Relaxed structures: Fm-3m SrF2(110) on Fm-3m CaS(100)

2 cells of SrF2(110) on 3 of CaS(100), with [1-10] along [011]; the film is strained by +4.4% and −1.6% in the plane and −1.1% along its normal. The learned potential PET-MAD placed the film on the substrate, for up to three pairs of terminations. DFT then relaxed up to 6 Å on each side of the interface, with the rest of the substrate held and the rest of the film rigid, and the same atoms of each slab alone.

The strained slab of Fm-3m SrF2(110) alone (36 F and 18 Sr atoms), relaxed in r2SCAN+rVV10:
54
Lattice="4.0193 0 0 0 12.0579 0 0 0 30.24" pbc="T T F"
F 4.017 1.64 7.054
F 4.016 4.438 7.056
F 4.017 7.667 7.051
F 4.016 10.467 7.06
Sr 2.005 3.038 7.21
Sr 2.005 9.068 7.21
Sr 4.014 0.024 8.982
Sr 4.014 6.053 8.976
F 2.006 1.529 9.091
F 2.006 4.548 9.091
F 2.006 7.558 9.089
F 2.006 10.577 9.092
F 4.015 1.523 11.072
Sr 2.005 3.038 11.109
F 4.015 4.548 11.073
F 4.016 7.553 11.072
Sr 2.005 9.066 11.11
F 4.015 10.578 11.073
Sr 4.015 0.022 13.102
F 2.005 1.53 13.102
F 2.005 4.544 13.102
Sr 4.015 6.051 13.102
F 2.005 7.559 13.102
F 2.005 10.573 13.102
F 4.015 1.53 15.121
Sr 2.005 3.037 15.121
F 4.015 4.544 15.121
F 4.015 7.559 15.121
Sr 2.005 9.066 15.121
F 4.015 10.573 15.121
Sr 4.015 0.022 17.14
F 2.005 1.53 17.14
F 2.005 4.544 17.14
Sr 4.015 6.051 17.14
F 2.005 7.559 17.14
F 2.005 10.573 17.14
Sr 2.005 3.037 19.133
Sr 2.005 9.066 19.133
F 4.016 1.523 19.171
F 4.016 4.549 19.17
F 4.016 7.552 19.171
F 4.016 10.578 19.17
F 2.005 1.528 21.152
F 2.005 4.546 21.151
F 2.005 7.557 21.152
F 2.005 10.575 21.151
Sr 4.013 0.023 21.259
Sr 4.013 6.052 21.259
Sr 2.006 3.036 23.03
Sr 2.006 9.065 23.03
F 4.018 1.637 23.189
F 4.017 4.436 23.183
F 4.018 7.666 23.189
F 4.017 10.465 23.183
